Relaxed structures: Fd-3m LaMg2(111) on P-31m Ta2N(0001)

3 cells of LaMg2(111) on 4 of Ta2N(0001), with [11-2] along [11-20]; the film is strained by −1.6% and −1.6% in the plane and +1.2% along its normal. The learned potential PET-MAD placed the film on the substrate, for up to three pairs of terminations. DFT then relaxed up to 6 Å on each side of the interface, with the rest of the substrate held and the rest of the film rigid, and the same atoms of each slab alone.

The interface (18 La, 36 Mg, 36 N and 72 Ta atoms), relaxed in r2SCAN+rVV10:
162
Lattice="10.5583 0 0 -5.2791 9.1437 0 0 0 40.96" pbc="T T F"
Ta 1.82 0.002 6.775
Ta 7.099 0.002 6.775
Ta -0.909 1.582 6.777
Ta 4.37 1.582 6.777
Ta 1.73 3.003 6.774
Ta 7.009 3.003 6.774
Ta -0.82 4.574 6.775
Ta 4.46 4.574 6.775
Ta -3.549 6.154 6.777
Ta 1.73 6.154 6.777
Ta -0.91 7.575 6.774
Ta 4.369 7.575 6.774
N 0.001 0.003 7.925
N 5.28 0.003 7.925
N -2.639 4.574 7.925
N 2.64 4.574 7.925
Ta 3.526 -0.001 9.128
Ta 8.805 -0.001 9.128
Ta 0.879 1.52 9.129
Ta 6.158 1.52 9.129
Ta -1.76 3.051 9.127
Ta 3.52 3.051 9.127
Ta 0.886 4.571 9.128
Ta 6.165 4.571 9.128
Ta -1.76 6.092 9.129
Ta 3.519 6.092 9.129
Ta -4.399 7.622 9.127
Ta 0.88 7.622 9.127
N 2.641 1.526 10.366
N 7.92 1.526 10.366
N 0.001 3.049 10.366
N 5.28 3.049 10.366
N 0.001 6.097 10.366
N 5.28 6.097 10.366
N -2.639 7.62 10.366
N 2.641 7.62 10.366
Ta 1.76 0 11.612
Ta 7.039 0 11.612
Ta -0.88 1.524 11.612
Ta 4.399 1.524 11.612
Ta 1.76 3.048 11.612
Ta 7.039 3.048 11.612
Ta -0.88 4.572 11.612
Ta 4.399 4.572 11.612
Ta -3.519 6.096 11.612
Ta 1.76 6.096 11.612
Ta -0.88 7.62 11.612
Ta 4.399 7.62 11.612
N 0 0 12.825
N 5.279 0 12.825
N -2.64 4.572 12.825
N 2.64 4.572 12.825
Ta 3.519 0 14.038
Ta 8.798 0 14.038
Ta 0.88 1.524 14.038
Ta 6.159 1.524 14.038
Ta -1.76 3.048 14.038
Ta 3.519 3.048 14.038
Ta 0.88 4.572 14.038
Ta 6.159 4.572 14.038
Ta -1.76 6.096 14.038
Ta 3.52 6.096 14.038
Ta -4.399 7.62 14.038
Ta 0.88 7.62 14.038
N 2.641 1.523 15.29
N 7.915 1.528 15.295
N 5.285 3.047 15.295
N -0.003 3.055 15.293
N -0.002 6.088 15.294
N 5.287 6.097 15.293
N -2.645 7.615 15.294
N 2.638 7.621 15.29
Ta 1.77 0.006 16.54
Ta 7.048 0 16.542
Ta -0.889 1.546 16.541
Ta 4.396 1.532 16.542
Ta 1.762 3.046 16.536
Ta 4.423 4.575 16.541
Ta 1.759 6.108 16.54
Ta -0.891 7.601 16.54
Ta 4.396 7.621 16.536
Ta 7.038 3.046 16.564
Ta -0.872 4.573 16.568
Ta -3.522 6.104 16.568
N 0 0.006 17.715
N 2.645 4.574 17.714
N -0.002 9.139 17.715
N -2.64 4.572 17.763
Ta 8.773 0.014 18.927
Ta 6.169 1.54 18.945
Ta 0.889 1.556 18.927
Ta 3.545 3.033 18.927
Ta 0.862 4.572 18.941
Ta 3.543 6.12 18.927
Ta -4.39 7.604 18.94
Ta 0.883 7.591 18.93
Ta -1.785 9.132 18.931
Ta -1.736 3.008 18.991
Ta 6.113 4.572 18.991
Ta -1.737 6.135 18.992
N 2.641 1.528 20.062
N 2.643 7.622 20.062
N 7.921 1.488 20.195
N 0.034 3.029 20.192
N 5.247 3.032 20.195
N 0.03 6.116 20.191
N 5.246 6.115 20.192
N -2.637 7.655 20.191
Mg 1.77 0.048 21.38
Mg 4.354 1.507 21.383
Mg 1.798 3.021 21.382
Mg 7.045 3.059 21.36
Mg -0.89 4.571 21.358
Mg 1.796 6.128 21.38
Mg 7.043 6.086 21.358
Mg 4.358 7.639 21.382
Mg 1.768 9.096 21.383
La -0.925 1.602 22.264
La 4.49 4.572 22.264
La -0.925 7.541 22.274
Mg 6.148 1.506 23.796
Mg 0.908 4.575 23.799
Mg -4.411 7.646 23.799
La 7.913 4.56 24.378
La 2.639 1.519 24.506
La 2.637 7.616 24.506
Mg 7.916 1.52 26.281
Mg 0 3.045 26.276
Mg 5.28 3.046 26.284
Mg 2.636 4.568 26.281
Mg 0.001 6.094 26.284
Mg 5.279 6.093 26.276
Mg -2.643 7.616 26.281
Mg -5.278 9.142 26.284
Mg 0 9.141 26.276
La 2.636 1.52 28.218
La 7.915 4.568 28.218
La 2.636 7.616 28.218
Mg 9.675 1.525 28.838
Mg 4.396 4.572 28.838
Mg -0.883 7.62 28.838
La 6.16 1.522 29.452
La 0.881 4.569 29.452
La -4.398 7.617 29.452
Mg 0.881 1.519 31.372
Mg 3.523 3.044 31.373
Mg 8.799 3.045 31.378
Mg 6.161 4.567 31.372
Mg -1.756 6.091 31.373
Mg 3.52 6.093 31.378
Mg 0.881 7.615 31.372
Mg -1.76 9.141 31.378
Mg 3.523 9.139 31.373
La 6.16 1.522 33.258
La 0.881 4.57 33.258
La -4.399 7.617 33.258
Mg 2.636 1.52 34.018
Mg 7.915 4.568 34.018
Mg 2.636 7.615 34.018
La 9.678 1.513 34.331
La 4.398 4.56 34.331
La -0.881 7.608 34.331

The strained slab of Fd-3m LaMg2(111) alone (18 La and 36 Mg atoms), relaxed in r2SCAN+rVV10:
54
Lattice="10.5583 0 0 -5.2791 9.1437 0 0 0 26.88" pbc="T T F"
Mg 7.031 0.024 6.836
Mg 4.425 1.529 6.836
Mg 7.025 3.025 6.818
Mg 1.752 3.072 6.836
Mg -0.854 4.577 6.836
Mg -3.527 6.12 6.836
Mg 1.746 6.072 6.818
Mg 4.425 7.625 6.836
Mg -3.533 9.12 6.818
La -0.866 1.549 8.806
La 4.413 4.596 8.806
La -0.866 7.644 8.806
Mg 6.159 1.52 9.367
Mg 0.88 4.569 9.367
Mg 6.159 7.617 9.367
La 2.624 1.488 9.829
La 7.903 4.535 9.828
La 2.624 7.583 9.829
Mg 7.918 1.518 11.913
Mg 0.002 3.043 11.908
Mg 5.283 3.044 11.916
Mg 2.639 4.566 11.913
Mg 0.004 6.092 11.916
Mg 5.282 6.091 11.908
Mg -2.64 7.614 11.913
Mg -5.275 9.14 11.916
Mg 0.002 9.139 11.908
La 2.639 1.518 13.85
La 7.918 4.566 13.85
La 2.639 7.614 13.85
Mg 9.678 1.523 14.47
Mg 4.399 4.571 14.47
Mg -0.88 7.618 14.47
La 6.163 1.52 15.084
La 0.884 4.567 15.084
La -4.395 7.615 15.084
Mg 0.884 1.517 17.004
Mg -1.757 3.043 17.01
Mg 3.526 3.042 17.005
Mg 6.163 4.565 17.004
Mg -1.754 6.09 17.005
Mg 3.522 6.091 17.01
Mg 0.884 7.613 17.004
Mg -1.757 9.139 17.01
Mg 3.526 9.137 17.005
La 6.162 1.52 18.89
La 0.883 4.568 18.89
La -4.396 7.615 18.89
Mg 2.638 1.518 19.65
Mg 7.917 4.566 19.65
Mg 2.638 7.614 19.65
La 9.68 1.51 19.963
La 4.401 4.558 19.963
La -0.878 7.606 19.963

The interface (18 La, 36 Mg, 36 N and 72 Ta atoms), relaxed in r2SCAN+rVV10:
162
Lattice="10.5583 0 0 -5.2791 9.1437 0 0 0 43.2" pbc="T T F"
N 2.641 1.526 7.376
N 7.92 1.526 7.376
N 0.004 3.047 7.373
N 5.283 3.047 7.373
N 0.001 6.098 7.376
N 5.28 6.098 7.376
N -2.636 7.619 7.373
N 2.643 7.619 7.373
Ta 1.799 0.001 8.322
Ta 7.079 0.001 8.322
Ta -0.899 1.562 8.323
Ta 4.38 1.562 8.323
Ta 1.743 3.018 8.321
Ta 7.022 3.018 8.321
Ta -0.84 4.573 8.322
Ta 4.439 4.573 8.322
Ta -3.538 6.134 8.323
Ta 1.741 6.134 8.323
Ta -0.897 7.59 8.321
Ta 4.382 7.59 8.321
N 0.003 0.003 9.553
N 5.282 0.003 9.553
N -2.637 4.575 9.553
N 2.642 4.575 9.553
Ta 0.882 1.527 10.74
Ta 6.161 1.527 10.74
Ta -1.758 3.045 10.736
Ta 3.521 3.045 10.736
Ta 0.879 4.571 10.737
Ta 6.158 4.571 10.737
Ta -1.758 6.098 10.74
Ta 3.522 6.098 10.74
Ta -4.398 7.616 10.736
Ta 0.881 7.616 10.736
Ta -1.761 9.142 10.737
Ta 3.518 9.142 10.737
N 2.64 1.526 11.977
N 7.919 1.526 11.977
N 0 3.049 11.976
N 5.279 3.049 11.976
N 0 6.098 11.977
N 5.28 6.098 11.977
N -2.64 7.621 11.976
N 2.639 7.621 11.976
Ta 1.76 0 13.23
Ta 7.039 0 13.23
Ta -0.88 1.524 13.23
Ta 4.399 1.524 13.23
Ta 1.76 3.048 13.23
Ta 7.039 3.048 13.23
Ta -0.88 4.572 13.23
Ta 4.399 4.572 13.23
Ta -3.519 6.096 13.23
Ta 1.76 6.096 13.23
Ta -0.88 7.62 13.23
Ta 4.399 7.62 13.23
N 0 0 14.443
N 5.279 0 14.443
N -2.64 4.572 14.443
N 2.64 4.572 14.443
Ta 0.884 1.535 15.643
Ta 6.164 1.534 15.642
Ta -1.754 6.105 15.644
Ta 3.526 6.105 15.643
Ta 3.522 0.003 15.653
Ta 8.802 0.005 15.653
Ta -1.759 3.055 15.655
Ta 3.522 3.053 15.653
Ta 0.884 4.577 15.654
Ta 6.164 4.577 15.655
Ta -4.397 7.626 15.654
Ta 0.881 7.624 15.654
N 2.64 1.528 16.895
N 7.92 1.528 16.895
N 0.002 3.05 16.895
N 5.282 3.051 16.895
N 0.001 6.101 16.898
N 5.279 6.099 16.895
N -2.636 7.623 16.898
N 2.642 7.623 16.894
Ta 1.749 0.009 18.131
Ta 7.026 0.002 18.131
Ta -0.873 1.523 18.137
Ta 4.407 1.515 18.131
Ta 1.768 3.057 18.133
Ta 7.044 3.057 18.134
Ta -0.893 4.578 18.129
Ta 4.395 4.577 18.137
Ta -3.508 6.087 18.129
Ta 1.773 6.092 18.132
Ta -0.879 7.623 18.145
Ta 4.402 7.632 18.133
N -0.001 0.011 19.359
N 5.279 0.001 19.36
N -2.638 4.575 19.372
N 2.649 4.577 19.359
Ta 3.436 0.022 20.522
Ta 0.939 1.596 20.533
Ta 6.207 1.606 20.514
Ta -1.71 2.988 20.517
Ta 3.546 2.965 20.519
Ta 0.793 4.58 20.501
Ta 6.083 4.582 20.517
Ta -1.724 6.158 20.543
Ta 3.552 6.184 20.535
Ta -4.351 7.548 20.5
Ta 0.94 7.56 20.522
Ta 3.434 9.125 20.518
Mg -0.007 0.026 22.905
Mg 5.277 0 22.906
Mg 2.665 4.578 22.906
Mg 7.951 1.523 22.974
Mg 0.011 3.04 22.977
Mg 5.261 3.075 22.975
Mg 0.017 6.14 22.979
Mg 5.266 6.101 22.977
Mg -2.611 7.657 22.979
La -2.632 4.585 24.565
La 2.646 7.63 24.649
La 2.644 1.534 24.653
Mg 6.176 1.554 25.445
Mg 0.885 4.59 25.445
Mg -4.386 7.633 25.445
La -0.857 1.556 26.088
La 4.413 4.609 26.089
La -0.855 7.665 26.094
Mg 1.768 0.019 27.972
Mg 7.051 0.022 27.975
Mg 4.41 1.545 27.967
Mg 1.771 3.07 27.975
Mg 7.047 3.067 27.972
Mg -0.87 4.593 27.967
Mg -3.508 6.118 27.975
Mg 1.768 6.115 27.972
Mg 4.409 7.641 27.967
La -0.872 1.543 29.909
La 4.407 4.591 29.909
La -0.872 7.639 29.909
Mg 2.651 1.541 30.529
Mg -2.628 4.589 30.529
Mg 2.651 7.637 30.529
La 6.17 1.546 31.143
La 0.891 4.594 31.143
La -4.388 7.642 31.143
Mg 3.53 0.022 33.069
Mg 8.808 0.024 33.063
Mg 0.891 1.549 33.064
Mg -1.75 3.07 33.069
Mg 3.529 3.071 33.063
Mg 6.17 4.597 33.064
Mg -1.75 6.119 33.063
Mg 3.53 6.117 33.069
Mg 0.891 7.645 33.064
La 6.17 1.546 34.949
La 0.891 4.594 34.949
La -4.388 7.641 34.949
Mg -0.873 1.542 35.709
Mg 4.406 4.59 35.709
Mg -0.873 7.638 35.709
La 2.642 1.549 36.022
La -2.637 4.597 36.022
La 2.642 7.645 36.022

The interface (18 La, 36 Mg, 36 N and 72 Ta atoms), relaxed in r2SCAN+rVV10:
162
Lattice="10.5583 0 0 -5.2791 9.1437 0 0 0 43.2" pbc="T T F"
N 2.642 1.527 7.404
N 7.921 1.527 7.404
N 0.002 6.098 7.404
N 5.281 6.098 7.404
Ta 1.798 0.024 8.37
Ta 7.077 0.024 8.37
Ta 4.363 1.557 8.374
Ta 9.643 1.557 8.374
Ta 1.758 3.008 8.366
Ta 7.037 3.008 8.366
Ta -0.842 4.596 8.37
Ta 4.437 4.596 8.37
Ta 1.724 6.129 8.374
Ta 7.003 6.129 8.374
Ta -0.882 7.58 8.366
Ta 4.397 7.58 8.366
N 0.002 0.004 9.578
N 5.282 0.004 9.578
N -2.637 4.576 9.578
N 2.642 4.576 9.578
Ta 3.515 0 10.753
Ta 8.794 0 10.753
Ta 0.887 1.527 10.758
Ta 6.166 1.527 10.758
Ta 3.519 3.042 10.751
Ta 8.798 3.042 10.751
Ta 0.876 4.572 10.753
Ta 6.155 4.572 10.753
Ta -1.753 6.099 10.758
Ta 3.526 6.099 10.758
Ta 0.88 7.614 10.751
Ta 6.159 7.614 10.751
N 2.642 1.526 12.002
N 7.921 1.526 12.002
N -0.001 3.049 11.998
N 5.278 3.049 11.998
N 0.002 6.097 12.002
N 5.281 6.097 12.002
N -2.64 7.621 11.998
N 2.639 7.621 11.998
Ta 1.76 0 13.249
Ta 7.039 0 13.249
Ta -0.88 1.524 13.249
Ta 4.399 1.524 13.249
Ta 1.76 3.048 13.249
Ta 7.039 3.048 13.249
Ta -0.88 4.572 13.249
Ta 4.399 4.572 13.249
Ta -3.519 6.096 13.249
Ta 1.76 6.096 13.249
Ta -0.88 7.62 13.249
Ta 4.399 7.62 13.249
N 0 0 14.462
N 5.279 0 14.462
N -2.64 4.572 14.462
N 2.64 4.572 14.462
Ta 3.519 0 15.675
Ta 8.798 0 15.675
Ta 0.88 1.524 15.675
Ta 6.159 1.524 15.675
Ta -1.76 3.048 15.675
Ta 3.519 3.048 15.675
Ta 0.88 4.572 15.675
Ta 6.159 4.572 15.675
Ta -1.76 6.096 15.675
Ta 3.52 6.096 15.675
Ta -4.399 7.62 15.675
Ta 0.88 7.62 15.675
N 2.647 1.519 16.919
N 7.915 1.519 16.919
N 0.003 3.049 16.928
N 5.277 3.044 16.93
N 0.002 6.099 16.919
N 5.281 6.093 16.914
N -2.632 7.619 16.929
N 2.639 7.626 16.928
Ta 7.038 0.003 18.184
Ta -0.877 1.518 18.157
Ta 4.407 1.517 18.18
Ta 1.77 3.046 18.159
Ta 7.04 3.05 18.158
Ta -0.875 4.577 18.164
Ta 4.402 4.575 18.164
Ta -3.516 6.092 18.161
Ta 1.769 6.1 18.161
Ta -0.871 7.625 18.177
Ta 4.407 7.621 18.157
Ta -3.512 9.141 18.164
N -2.641 4.578 19.355
N 2.649 4.569 19.355
N 0.001 9.142 19.396
N 5.276 9.138 19.355
Ta 0.874 1.558 20.541
Ta -1.733 3.024 20.531
Ta 0.851 4.556 20.529
Ta 6.161 1.578 20.613
Ta 3.569 3.033 20.576
Ta 6.14 4.525 20.587
Ta -1.782 6.144 20.583
Ta 3.494 6.127 20.597
Ta -4.357 7.614 20.581
Ta 0.922 7.581 20.604
Ta -1.811 9.118 20.599
Ta 3.484 9.105 20.571
N -0.008 3.054 21.74
N 5.319 3.045 21.9
N 2.617 7.575 21.89
N -2.675 7.653 21.895
Mg 7.014 0 22.996
Mg 4.395 1.498 23.002
Mg -0.854 1.558 22.991
Mg 1.706 3.064 22.997
Mg -0.879 4.524 22.996
Mg 4.386 4.589 22.991
Mg 7.019 6.072 22.993
Mg -0.871 7.639 23
Mg 4.416 7.621 22.99
La 6.929 3.049 24.113
La 1.812 6.178 24.113
La -3.488 9.053 24.1
Mg 8.809 0.023 25.421
Mg 3.494 3.049 25.424
Mg -1.752 6.08 25.421
La 5.273 6.085 26.098
La -0.005 9.139 26.08
La -0.006 3.048 26.162
Mg 2.636 1.523 27.891
Mg 7.916 1.524 27.899
Mg 5.273 3.046 27.896
Mg 2.637 4.572 27.899
Mg 7.915 4.571 27.891
Mg -0.006 6.094 27.896
Mg -2.642 7.62 27.899
Mg 2.636 7.619 27.891
Mg 5.273 9.142 27.896
La -0.007 3.046 29.833
La 5.272 6.094 29.833
La -0.007 9.142 29.833
Mg 1.753 0.002 30.453
Mg 7.032 3.05 30.453
Mg 1.753 6.098 30.453
La 8.797 -0.001 31.067
La 3.517 3.047 31.067
La -1.762 6.095 31.067
Mg 0.877 1.523 32.993
Mg 6.159 1.521 32.988
Mg 8.797 3.045 32.987
Mg 0.88 4.569 32.988
Mg 6.156 4.571 32.993
Mg 3.518 6.093 32.987
Mg 0.877 7.618 32.993
Mg 6.159 7.617 32.988
Mg -1.762 9.141 32.987
La 8.796 -0.001 34.873
La 3.517 3.047 34.873
La -1.762 6.095 34.873
Mg -0.007 3.045 35.633
Mg 5.272 6.093 35.633
Mg -0.007 9.141 35.633
La 7.034 3.038 35.946
La 1.755 6.086 35.946
La -3.524 9.134 35.946
